Relaxed surfaces of LaBi7Se12 (P21/m)

Miller indices refer to the conventional cell with roughly a = 23.6 Å, b = 4.1 Å, c = 11.5 Å, beta = 88.9°. A slab's termination, or an adsorbate's site, needn't be the most stable one. Unless it was free, the lattice is the bulk crystal's, which may come from another functional.

A (100) slab (14 Bi, 2 La and 24 Se atoms), relaxed in r2SCAN+rVV10 with the first 24 atoms held:
40
Lattice="4.1386 0 0 0 11.5033 0 0 0 38.5184" pbc="T T F"
Bi 3.104 0.605 12.256
Se 1.035 2.452 12.947
Se 3.104 8.316 13.76
Bi 1.035 6.525 14.411
Se 1.035 11.104 14.907
Se 3.104 4.479 15.677
Bi 1.035 2.423 16.332
Bi 3.104 9.824 16.305
Se 1.035 7.467 16.958
Se 3.104 0.936 17.738
Bi 3.104 5.591 18.237
Se 1.035 3.683 18.842
Se 3.104 9.765 19.528
La 1.035 0.426 20.124
Se 1.035 6.609 20.671
Se 3.104 1.952 21.725
Bi 3.104 8.18 21.772
Bi 1.035 4.089 22.686
Se 1.035 10.317 22.733
Se 3.104 5.66 23.787
La 3.104 0.34 24.334
Se 1.035 2.505 24.931
Se 3.104 8.587 25.616
Bi 1.035 6.678 26.221
Se 3.104 9.504 7.69
Bi 1.035 11.176 8.619
Se 1.035 6.443 8.669
Se 3.104 1.752 9.763
Bi 3.104 7.756 9.969
Bi 1.035 3.98 10.571
Se 1.035 10.117 11.068
Se 3.104 5.362 11.85
Se 1.035 11.347 26.724
Se 3.104 4.779 27.451
Bi 3.104 9.856 28.071
Bi 1.035 2.321 28.385
Se 1.035 7.834 28.803
Se 3.104 1.065 29.734
Bi 3.104 5.69 29.959
Se 1.035 4.012 30.776

A (201) slab (56 Bi, 8 La and 96 Se atoms), relaxed in r2SCAN+rVV10 with the first 88 atoms held:
160
Lattice="8.2772 0 0 0 32.7578 0 0 0 33.7443" pbc="T T F"
Se 3.104 2.68 12.601
Se 7.243 2.68 12.601
Se 3.104 19.105 12.665
Se 7.243 19.105 12.665
Se 1.035 12.229 12.824
Se 5.173 12.229 12.824
Se 1.035 28.562 12.76
Se 5.173 28.562 12.76
Se 3.104 8.956 13.377
Se 7.243 8.956 13.377
Se 3.104 25.281 13.499
Se 7.243 25.281 13.499
Bi 3.104 13.937 13.67
Bi 7.243 13.937 13.67
Bi 3.104 30.317 13.722
Bi 7.243 30.317 13.722
La 3.104 22.281 14.135
La 7.243 22.281 14.135
Se 1.035 32.538 14.196
Se 5.173 32.538 14.196
Bi 3.104 6.386 14.304
Bi 7.243 6.386 14.304
Se 1.035 16.266 14.275
Se 5.173 16.266 14.275
Bi 3.104 18.16 15.31
Bi 7.243 18.16 15.31
Bi 3.104 1.88 15.449
Bi 7.243 1.88 15.449
Se 1.035 3.775 15.409
Se 5.173 3.775 15.409
Se 1.035 20.203 15.414
Se 5.173 20.203 15.414
Bi 1.035 9.972 15.552
Bi 5.173 9.972 15.552
Bi 1.035 26.063 15.708
Bi 5.173 26.063 15.708
Se 1.035 7.162 16.118
Se 5.173 7.162 16.118
Se 1.035 23.345 16.113
Se 5.173 23.345 16.113
Se 1.035 29.261 16.139
Se 5.173 29.261 16.139
Se 1.035 12.93 16.301
Se 5.173 12.93 16.301
Se 3.104 9.924 17.444
Se 7.243 9.924 17.444
Se 3.104 15.692 17.626
Se 7.243 15.692 17.626
Se 3.104 26.351 17.605
Se 7.243 26.351 17.605
Se 3.104 32.266 17.632
Se 7.243 32.266 17.632
Bi 3.104 29.549 18.036
Bi 7.243 29.549 18.036
Bi 3.104 12.881 18.192
Bi 7.243 12.881 18.192
Se 3.104 2.65 18.33
Se 7.243 2.65 18.33
Se 3.104 19.078 18.335
Se 7.243 19.078 18.335
Bi 1.035 20.973 18.296
Bi 5.173 20.973 18.296
Bi 1.035 4.694 18.434
Bi 5.173 4.694 18.434
Bi 1.035 16.467 19.44
Bi 5.173 16.467 19.44
Se 3.104 6.587 19.469
Se 7.243 6.587 19.469
Se 3.104 23.074 19.549
Se 7.243 23.074 19.549
La 1.035 0.572 19.609
La 5.173 0.572 19.609
Bi 1.035 25.294 20.022
Bi 5.173 25.294 20.022
Bi 1.035 8.916 20.074
Bi 5.173 8.916 20.074
Se 1.035 30.33 20.245
Se 5.173 30.33 20.245
Se 1.035 13.897 20.367
Se 5.173 13.897 20.367
Se 3.104 10.624 20.92
Se 7.243 10.624 20.92
Se 3.104 27.05 20.985
Se 7.243 27.05 20.985
Se 1.035 3.748 21.079
Se 5.173 3.748 21.079
Se 1.035 20.174 21.144
Se 5.173 20.174 21.144
Se 1.035 3.096 9.095
Se 5.173 3.096 9.095
Se 3.104 7.368 9.236
Se 7.243 7.368 9.236
Se 1.035 19.445 9.252
Se 5.173 19.445 9.252
Se 3.104 23.869 9.342
Se 7.243 23.869 9.342
Se 3.104 11.097 9.667
Se 7.243 11.097 9.667
Se 3.104 27.341 9.711
Se 7.243 27.341 9.711
Bi 3.104 4.537 10.242
Bi 7.243 4.537 10.242
Bi 1.035 12.833 10.155
Bi 5.173 12.833 10.155
Bi 3.104 21.177 10.188
Bi 7.243 21.177 10.188
Bi 1.035 29.245 10.187
Bi 5.173 29.245 10.187
Bi 1.035 8.27 10.924
Bi 5.173 8.27 10.924
La 1.035 25.166 11.101
La 5.173 25.166 11.101
Se 3.104 31.375 11.122
Se 7.243 31.375 11.122
Se 3.104 15.132 11.203
Se 7.243 15.132 11.203
Bi 1.035 17.476 11.608
Bi 5.173 17.476 11.608
Bi 1.035 0.955 11.69
Bi 5.173 0.955 11.69
Se 1.035 22.323 12.063
Se 5.173 22.323 12.063
Se 1.035 5.871 12.188
Se 5.173 5.871 12.188
Se 3.104 16.982 21.556
Se 7.243 16.982 21.556
Se 3.104 0.53 21.682
Se 7.243 0.53 21.682
Bi 3.104 5.377 22.136
Bi 7.243 5.377 22.136
Bi 3.104 21.898 22.054
Bi 7.243 21.898 22.054
Se 1.035 7.721 22.541
Se 5.173 7.721 22.541
Se 1.035 24.236 22.622
Se 5.173 24.236 22.622
La 3.104 30.445 22.643
La 7.243 30.445 22.643
Bi 3.104 14.583 22.821
Bi 7.243 14.583 22.821
Bi 1.035 18.317 23.503
Bi 5.173 18.317 23.503
Bi 1.035 1.676 23.556
Bi 5.173 1.676 23.556
Bi 3.104 10.02 23.589
Bi 7.243 10.02 23.589
Bi 3.104 26.367 23.557
Bi 7.243 26.367 23.557
Se 1.035 28.27 24.033
Se 5.173 28.27 24.033
Se 1.035 11.757 24.077
Se 5.173 11.757 24.077
Se 1.035 31.742 24.402
Se 5.173 31.742 24.402
Se 3.104 3.409 24.492
Se 7.243 3.409 24.492
Se 1.035 15.486 24.508
Se 5.173 15.486 24.508
Se 3.104 19.757 24.649
Se 7.243 19.757 24.649

A (11-3) slab (56 Bi, 8 La and 96 Se atoms), relaxed in r2SCAN+rVV10 with the first 62 atoms held:
160
Lattice="16.9257 0 0 -2.7755 23.8919 0 0 0 27.5401" pbc="T T F"
Se 4.275 7.292 11.627
Se 9.719 5.22 11.681
Bi 7.19 6.655 11.812
Se 0.697 23.029 11.818
Se 1.309 2.32 12.118
Bi 11.742 18.693 12.124
Se 14.657 18.057 12.309
Se 9.213 20.128 12.255
Se 12.679 0.287 12.477
Bi 15.65 1.26 12.513
Se 11.761 15.34 12.583
Se 3.375 16.156 12.56
Bi 0.64 16.814 12.567
Bi 3.094 12.63 12.714
Bi 8.988 14.661 12.723
Se 12.598 21.302 12.715
Bi -1.513 20.701 12.787
Se 6.158 13.425 12.875
Se 1.28 19.43 12.922
Se 4.359 22.013 12.866
Se 6.788 17.376 13.044
La 7.349 22.628 12.969
Se 0.669 11.356 13.311
Bi 4.4 18.823 13.327
Bi 11.497 6.89 13.398
Se 15.227 14.357 13.413
Se 9.109 8.337 13.681
La 8.548 3.085 13.756
Se 14.616 6.284 13.803
Se 11.537 3.7 13.859
Bi 0.484 5.012 13.938
Se 9.739 12.288 13.85
Se 3.299 4.411 14.01
Bi 6.908 11.052 14.001
Bi 12.803 13.083 14.011
Se 4.135 10.373 14.142
Bi 3.022 0.561 14.212
Se 5.993 1.534 14.248
Bi 15.257 8.899 14.158
Se 12.521 9.557 14.165
Se 1.239 7.656 14.416
Se 6.683 5.585 14.47
Bi 4.155 7.02 14.601
Se -2.339 23.393 14.607
Se 15.199 2.684 14.907
Bi 8.706 19.058 14.913
Se 6.178 20.493 15.044
Se 11.621 18.421 15.098
Se 9.643 0.651 15.266
Bi 12.614 1.624 15.302
Se 0.339 16.521 15.349
Se 8.726 15.704 15.372
Bi 14.53 17.178 15.356
Bi 0.058 12.994 15.503
Bi 5.952 15.025 15.513
Se 9.562 21.666 15.504
Bi 12.377 21.065 15.576
Se 3.122 13.789 15.664
Se -1.756 19.794 15.711
Se 1.324 22.377 15.655
Se 3.752 17.741 15.833
La 4.313 22.993 15.758
Se 15.232 7.185 7.892
Se 0.664 3.102 8.134
Bi 0.79 6.082 8.246
Se 3.858 5.629 8.291
Se 9.355 3.434 8.384
La 14.774 2.294 8.567
Bi 6.765 4.284 8.571
Se 1.724 8.846 8.611
Se 12.299 0.712 8.716
Se 12.706 4.634 8.774
Se 7.395 6.92 8.841
Se 3.771 22.893 8.981
Bi 6.351 23.794 9.006
Bi 10.304 5.963 9.091
Bi 4.411 8.144 9.077
Se 4.283 2.092 9.487
Se 0.677 17.766 9.516
Se 12.039 19.566 9.543
Se 6.224 15.664 9.558
Bi -2.121 18.414 9.579
Se 14.698 15.061 9.666
Bi 1.741 1.064 9.757
Se 13.076 23.799 9.804
Bi 3.66 16.485 9.851
Se -1.274 20.951 10.029
Se 9.196 12.986 10.101
Bi 12.117 14.32 10.065
Se 7.513 21.659 10.084
Se 4.297 19.073 10.166
Bi 14.293 6.543 10.301
Bi 6.272 12.442 10.322
Bi 1.648 20.175 10.308
La 10.574 22.247 10.304
Se 3.662 11.354 10.384
Bi 7.437 18.022 10.497
Se 9.752 16.775 10.597
Se 11.938 7.99 10.701
La 11.613 2.701 10.914
Se 1.296 14.233 10.877
Bi 3.563 4.426 10.953
Se 0.717 5.997 10.975
Se 12.784 11.911 11.062
Bi -1.013 13.006 11.137
Se 14.596 3.397 11.23
Bi 5.955 0.215 11.345
Se 6.377 4.041 11.279
Bi 1.217 8.712 11.295
Se 15.452 9.155 11.324
Se 7.189 10.046 11.386
Se 9.029 1.134 11.467
Bi 10.148 10.906 11.501
Se 6.148 8.937 16.098
Se 14.646 11.656 16.097
Bi 8.435 7.575 16.211
Se 12.306 14.718 16.207
La 5.299 3.462 16.404
Bi 14.202 5.551 16.417
Bi 1.541 19.288 16.424
Se 11.548 6.59 16.457
Se 8.374 4.025 16.635
Se 0.215 4.706 16.695
Se 6.785 12.678 16.709
Bi 3.923 11.388 16.804
Se 2.83 1.931 16.936
Bi 12.135 9.232 16.928
Bi -0.078 0.726 16.963
Se 1.196 10.66 17.013
Bi 1.104 7.186 17.14
Bi 10.115 13.295 17.084
Se 11.626 23.557 17.111
Se 3.859 6.188 17.21
Se 15.19 7.964 17.165
Se 9.542 9.872 17.18
Bi 5.658 19.742 17.649
Bi 9.54 1.908 17.734
Se 12.115 2.783 17.728
Bi 11.407 17.598 17.736
Se 8.563 18.826 17.938
Se 3.222 21.042 17.936
Se 6.423 1.106 17.998
Bi 2.779 15.165 18.046
Se 5.722 16.171 18.07
Se 14.162 16.934 18.078
Bi 9.24 21.436 18.197
La 1.154 23.526 18.259
Bi 14.012 13.047 18.387
Se 6.575 22.201 18.385
Se 0.149 14.215 18.464
Bi -1.852 19.688 18.487
Se 12.098 20.091 18.479
Se -1.651 22.607 18.613
Se 11.708 11.815 18.828
Se 0.661 18.397 18.767
Bi 6.813 13.984 19.149
Se 9.382 14.947 19.083
Se 3.799 13.104 19.389
Bi 0.74 11.821 19.495
Se 15.146 11.119 19.933

A (212) slab (56 Bi, 8 La and 96 Se atoms), relaxed in r2SCAN+rVV10 with the first 68 atoms held:
160
Lattice="14.1717 0 0 5.1454 24.565 0 0 0 29.0001" pbc="T T F"
Se 11.841 9.589 12.11
Se 14.536 21.922 12.215
Se 8.306 10.631 12.401
Se 10.766 23.068 12.36
Bi 1.034 1.783 12.48
Bi 9.55 8.057 12.624
Se 11.16 13.395 12.645
Bi 3.744 14.063 12.582
La 7.8 22.383 12.603
Se 8.694 1.07 12.713
Bi 12.052 20.658 12.659
Se 6.495 7.225 12.759
Bi 5.598 9.805 12.798
Se 9.109 19.618 12.821
Se 5.353 20.63 12.94
Bi 3.718 5.878 12.962
Se 2.822 8.458 13.001
Se 14.794 14.613 13.047
Se 12.328 2.288 13.115
Bi 13.939 7.626 13.137
Bi 16.581 19.59 13.102
Bi 5.573 1.62 13.178
La 6.662 17.865 13.158
Bi 8.283 13.9 13.28
Se 15.182 5.052 13.359
Se 3.696 17.18 13.401
Se 14.098 18.326 13.546
Se 11.647 6.094 13.65
Bi 9.459 3.381 13.918
Bi 12.063 15.692 13.948
Se 14.275 10.953 14.3
Se 16.912 23.234 14.347
Se 3.325 2.722 14.447
Se 5.867 15.041 14.434
Se 3.574 12.073 14.553
Se 6.177 24.319 14.566
Se 6.796 3.842 14.701
Se 9.305 16.126 14.653
Bi 11.612 11.413 15.083
Bi 14.154 23.668 15.052
Se 9.424 8.701 15.35
Se 12.119 21.034 15.455
Se 5.889 9.743 15.641
Se 8.349 22.18 15.599
Bi 12.788 0.895 15.72
Bi 15.499 13.174 15.822
La 5.383 21.494 15.842
Bi 7.132 7.169 15.864
Se 8.743 12.506 15.885
Bi 9.635 19.77 15.898
Se 6.277 0.182 15.953
Se 4.077 6.336 15.999
Bi 3.181 8.917 16.038
Se 6.691 18.73 16.061
Bi 1.301 4.99 16.202
Se 14.576 7.57 16.241
Se 17.108 19.742 16.179
Se 12.377 13.725 16.287
Bi 14.164 18.702 16.341
Bi 3.155 0.732 16.418
Se 9.911 1.4 16.355
Bi 11.521 6.737 16.376
La 4.244 16.977 16.398
Bi 5.865 13.011 16.52
Se 12.765 4.164 16.599
Se 15.45 16.292 16.64
Se 11.681 17.437 16.785
Se 9.23 5.206 16.89
Se 4.932 12.736 7.725
Se 2.643 0.373 7.83
Se 5.932 1.471 8.064
Se 8.487 13.691 8.232
Bi 16.668 13.155 8.649
Bi 14.311 0.737 8.698
Se 14.378 10.416 9.116
Se 10.83 11.497 9.096
Se 13.246 23.827 9.129
Se 16.983 22.724 9.231
Bi 3.8 2.535 9.301
Bi 6.228 14.623 9.265
Se 11.084 1.876 9.444
Se 13.558 14.219 9.393
La 10.263 23.287 9.41
Bi 12.109 9.054 9.467
Se 11.522 20.526 9.521
Se 8.935 8.12 9.553
Bi 8.251 10.823 9.587
Bi 14.648 21.401 9.581
Se 7.841 21.462 9.746
Se 5.221 9.372 9.774
Bi 8.109 1.887 9.935
Se 14.765 3.108 9.885
Se 17.221 15.482 9.859
Bi 6.331 6.982 10.009
Bi 10.739 14.5 10.104
Se 6.239 18.1 10.124
La 9.234 18.826 10.114
Se 3.497 5.923 10.173
Bi 2.259 8.494 10.216
Bi 4.948 20.48 10.188
Se 16.572 19.131 10.381
Se 14.083 6.898 10.508
Bi 11.926 3.953 10.95
Bi 14.627 16.268 10.854
Se 2.595 11.837 11.104
Se 5.776 3.525 11.243
Se 5.242 24.055 11.162
Se 8.233 15.901 11.284
Se 11.711 16.947 11.316
Se 3.476 0.639 11.357
Se 5.996 12.894 11.419
Se 9.245 4.655 11.471
Bi 16.587 24.374 11.539
Bi 14.059 12.222 11.594
Bi 7.012 2.573 17.406
Se 11.826 10.14 17.529
Bi 9.629 14.986 17.461
Se 0.904 1.901 17.581
Se 3.423 14.156 17.643
Se 14.505 22.412 17.684
Se 17.983 23.459 17.716
Se 15.295 11.27 17.757
Se 6.803 15.305 17.838
Se 4.304 2.958 17.896
Bi 9.145 10.842 18.051
Bi 11.59 23.092 18.146
Se 6.988 7.896 18.492
Se 9.644 20.228 18.619
Bi 4.641 6.301 18.784
Se 3.402 8.872 18.827
Bi 7.097 18.879 18.812
Bi 10.332 0.295 18.896
La 16.983 20.534 18.886
Se 5.805 21.259 18.876
Bi 14.74 7.813 18.991
Se 6.307 11.687 19.115
Bi 12.962 12.907 19.065
Se 8.995 23.878 19.141
Se 1.679 5.422 19.227
Se 4.203 17.897 19.254
Bi 12.82 3.972 19.413
Se 12.136 6.674 19.447
Bi 11.569 17.958 19.419
Bi 8.962 5.74 19.533
Se 14.695 18.834 19.479
Se 7.513 0.575 19.607
Se 9.987 12.919 19.556
La 15.954 16.072 19.59
Bi 0.671 0.172 19.735
Bi 3.1 12.26 19.699
Se 9.234 16.635 19.769
Se 10.241 3.297 19.904
Se 6.693 4.378 19.884
Se 12.971 15.533 19.871
Bi 6.76 14.058 20.302
Bi 4.403 1.64 20.351
Se 12.584 1.104 20.769
Se 15.139 13.324 20.936
Se 4.256 14.422 21.17
Se 1.968 2.059 21.275

A (211) slab (42 Bi, 6 La and 72 Se atoms), relaxed in r2SCAN+rVV10 with the first 48 atoms held:
120
Lattice="12.2251 0 0 3.1626 24.898 0 0 0 26.2958" pbc="T T F"
Se 9.108 3.592 11.021
Se 5.275 15.252 11.029
Se 10.654 16.075 11.018
Se 3.818 2.768 11.065
Se 1.763 13.745 11.525
Se 7.151 0.438 11.572
Se 0.305 1.261 11.561
Bi 12.822 8.294 11.634
Se 8.697 12.921 11.57
Bi 14.322 21.053 11.703
Se 11.38 10.76 11.886
Se 4.468 18.874 11.895
Se 12.831 23.354 11.883
Se 3.028 6.482 11.967
Se 5.373 11.521 12.172
Se 7.029 23.972 12.201
Se 9.981 7.202 12.518
Bi 1.192 3.587 12.648
Se 11.61 19.763 12.572
Bi 2.809 16.065 12.671
Bi 9.612 1.529 12.856
Bi 8.941 9.695 12.931
Bi 11.353 13.983 12.917
La 10.093 22.413 12.855
Bi 5.052 1.332 13.378
Bi 7.463 5.62 13.365
Bi 6.792 13.785 13.44
La 9.474 17.8 13.441
Bi 2.987 11.728 13.648
Bi 4.533 24.148 13.625
Se 7.957 20.45 13.724
Se 6.424 8.112 13.778
Se 11.031 3.794 14.124
Se 12.538 16.241 14.095
Se 1.152 8.833 14.329
Se 5.024 4.555 14.41
Se 6.736 16.858 14.413
Se 2.874 21.339 14.401
Bi 5.245 19.159 14.593
Se 7.707 2.394 14.726
Bi 3.583 7.02 14.662
Se 3.874 14.054 14.735
Se 9.253 14.877 14.724
Se 2.417 1.57 14.77
Se 12.587 12.547 15.231
Se 11.129 0.063 15.266
Se 7.296 11.723 15.275
Se 8.912 24.138 15.278
Se 8.615 1.609 7.803
Se 1.61 2.415 7.78
Se 3.121 14.979 7.754
Se 10.184 13.848 7.938
Se 14.324 24.467 8.049
Bi 1.887 9.44 8.133
Se 12.957 12.065 8.107
Se 5.389 19.75 8.229
Bi 3.388 21.936 8.239
Se 5.395 0.287 8.341
Se 3.91 7.356 8.274
Se 6.686 12.774 8.294
Se 11.646 8.481 8.689
Se 13.085 21.003 8.736
Bi 11.29 2.093 9.064
Bi 12.901 14.754 9.115
Bi 2.561 4.501 9.2
Bi 10.581 11.172 9.177
Bi 4.115 17.122 9.218
La 11.528 23.74 9.168
Bi 8.238 14.698 9.546
Bi 6.843 2.448 9.583
Bi 4.495 12.975 9.749
Bi 3.127 0.44 9.758
La 10.983 19.074 9.913
Se 9.538 21.631 9.946
Bi 8.936 6.951 9.987
Se 7.941 9.397 10.082
Se 13.844 17.392 10.344
Se 12.401 4.938 10.411
Bi 4.861 8.141 10.639
Se 8.227 18.091 10.579
Bi 6.606 20.271 10.609
Se 6.491 5.795 10.651
Se 2.541 10.058 10.684
Se 4.259 22.538 10.698
Se 1.638 5.257 15.612
Se 9.914 9.52 15.644
Se 3.083 17.675 15.598
Bi 11.543 7.173 15.657
Bi 12.961 19.942 15.687
Se 11.34 22.121 15.716
Se 4.004 10.377 15.885
Se 5.723 22.821 15.952
Se 8.463 5.918 16.214
Bi 7.469 8.364 16.309
Se 10.028 18.582 16.35
La 8.584 21.139 16.383
Bi 11.909 2.34 16.547
Bi 13.277 14.875 16.537
Bi 8.167 0.617 16.75
Bi 9.562 12.867 16.713
Bi 5.823 4.142 17.119
Bi 1.619 10.814 17.095
La 8.039 16.473 17.127
Bi 3.226 23.09 17.078
Bi 3.504 0.561 17.181
Bi 5.114 13.222 17.232
Se 4.759 6.833 17.607
Se 6.482 19.209 17.56
Se 9.718 2.541 18.002
Se 12.494 7.959 18.022
Se 11.009 15.028 17.955
Bi 3.954 18.277 18.057
Se 14.178 20.463 18.067
Se 3.448 3.25 18.188
Bi 2.292 5.874 18.163
Se 5.243 15.746 18.247
Se 6.22 1.467 18.357
Se 1.058 0.335 18.542
Se 2.569 12.9 18.516
Se 7.79 13.705 18.493

A (012) slab (56 Bi, 8 La and 96 Se atoms), relaxed in r2SCAN+rVV10 with the first 58 atoms held:
160
Lattice="14.1717 0 0 0.3109 23.6918 0 0 0 29.2075" pbc="T T F"
Bi 8.015 13.807 12.308
Se 11.631 8.56 12.41
Se 8.284 19.291 12.45
Se 11.722 20.395 12.364
Se 8.159 7.413 12.472
Bi 11.741 0.548 12.565
Bi 11.967 12.079 12.618
Se 5.042 0.598 12.843
Se 5.239 12.567 12.872
Se 8.912 11.315 12.977
Se 9.109 23.284 13.005
Bi 2.184 11.804 13.23
Bi 2.41 23.334 13.283
Se 5.867 4.591 13.398
Se 2.52 15.322 13.438
Se 5.992 16.469 13.376
Se 2.429 3.488 13.484
Bi 6.136 10.075 13.54
La 6.662 21.69 13.809
Bi 13.843 4.098 14.044
Se 3.428 9.389 14.147
Se 14.064 10.471 14.143
Bi 14.029 15.979 14.066
Se 14.098 22.239 14.056
Bi 3.451 6.005 14.196
Se 3.696 21.098 14.23
Bi 3.744 17.875 14.295
Se 11.16 17.25 14.538
Se 11.111 5.382 14.616
Se 0.622 18.532 14.592
Se 0.574 6.664 14.669
Bi 7.99 6.039 14.912
Se 8.038 2.816 14.978
Bi 8.283 17.909 15.011
Bi 11.876 7.935 15.142
Se 11.841 13.443 15.065
Se 8.306 14.525 15.06
Se 11.808 1.675 15.152
Bi 12.063 19.816 15.164
La 5.072 2.223 15.399
Bi 5.598 13.839 15.667
Se 9.305 20.426 15.723
Se 5.742 7.445 15.831
Se 9.214 8.592 15.769
Se 5.867 19.323 15.809
Bi 9.324 0.58 15.924
Bi 9.55 12.11 15.978
Se 2.625 0.63 16.202
Se 2.822 12.599 16.231
Se 6.495 11.347 16.336
Se 6.691 23.316 16.365
Bi 13.939 11.835 16.589
Bi 14.164 23.365 16.642
Se 3.574 16.5 16.735
Se 14.183 3.519 16.844
Se 3.449 4.623 16.757
Se 14.275 15.354 16.798
Bi 3.718 10.107 16.899
Se 2.053 5.388 7.912
Se 1.855 17.231 7.872
Se 12.832 2.943 8.144
Se 13.124 14.587 8.315
Se 2.561 13.445 8.429
Se 2.486 1.691 8.543
Bi 13.37 17.7 8.506
Bi 13.226 5.856 8.555
Se 10.72 7.095 8.909
Bi 2.636 7.798 8.89
Bi 2.63 19.708 8.94
La 10.147 2.116 9.022
Se 10.471 19.307 9.025
Se 14.229 8.544 9.111
Bi 10.658 13.837 9.15
Se 14.187 20.35 9.055
Bi 0.071 0.749 9.265
Bi 0.369 12.234 9.339
Se 7.632 0.564 9.451
Se 7.663 12.56 9.5
Se 11.357 11.297 9.682
Se 11.633 23.286 9.744
Se 5.084 3.449 9.929
Se 4.959 15.294 9.87
Se 8.298 4.504 9.972
Bi 4.745 12.204 10.087
Se 8.377 16.199 10.194
Bi 5.005 23.564 10.189
Bi 2.428 3.856 10.302
Bi 8.661 10.253 10.424
Bi 2.346 15.753 10.37
La 9.25 21.698 10.49
Se 2.441 22.313 10.652
Se 5.86 9.507 10.787
Se 2.351 10.583 10.814
Se 6.194 21.179 10.779
Bi 6.049 5.833 10.889
Bi 6.223 17.583 10.911
Se 13.574 5.393 11.206
Se 13.548 17.238 11.157
Bi 10.37 6.011 11.326
Se 3.071 6.686 11.317
Bi 10.457 17.921 11.294
Se 2.986 18.419 11.269
Se 0.059 1.666 11.815
Se 10.514 2.848 11.791
Se 14.271 13.443 11.79
Se 10.759 14.496 11.826
La 7.519 2.258 11.983
Bi 0.151 7.931 11.996
Bi 14.411 19.799 11.973
Bi 11.494 4.115 17.234
Bi 11.583 15.983 17.211
La 4.214 21.656 17.224
Se 0.974 9.418 17.382
Se 11.635 10.471 17.417
Se 1.22 21.066 17.416
Se 11.675 22.248 17.392
Se 8.748 5.495 17.938
Bi 1.277 5.993 17.914
Se 8.663 17.228 17.891
Bi 1.364 17.903 17.881
Se 12.331 18.521 18.002
Se 12.357 6.676 18.051
Bi 5.511 6.331 18.296
Bi 5.685 18.081 18.319
Se 5.539 2.734 18.428
Se 9.383 13.331 18.394
Se 5.874 14.407 18.421
Se 9.293 1.601 18.555
La 2.483 2.216 18.717
Bi 9.387 8.161 18.837
Bi 3.073 13.661 18.784
Bi 9.306 20.058 18.905
Bi 6.729 0.35 19.019
Se 3.357 7.714 19.014
Bi 6.989 11.71 19.121
Se 3.436 19.41 19.236
Se 6.775 8.62 19.337
Se 6.65 20.465 19.279
Se 0.101 0.628 19.464
Se 0.377 12.617 19.526
Se 4.07 11.353 19.707
Se 4.102 23.35 19.756
Bi 11.364 11.68 19.869
Bi 11.663 23.165 19.942
Bi 1.076 10.077 20.058
Se 11.676 15.37 20.096
Se 11.719 3.563 20.152
Se 1.263 4.607 20.182
La 1.587 21.797 20.185
Bi 9.104 4.206 20.268
Bi 9.098 16.116 20.317
Se 1.014 16.819 20.299
Bi 12.535 6.214 20.702
Bi 12.679 18.058 20.653
Se 9.248 22.223 20.665
Se 9.173 10.469 20.779
Se 12.781 9.327 20.892
Se 13.074 20.971 21.063
Se 9.878 6.683 21.336
Se 9.681 18.526 21.295
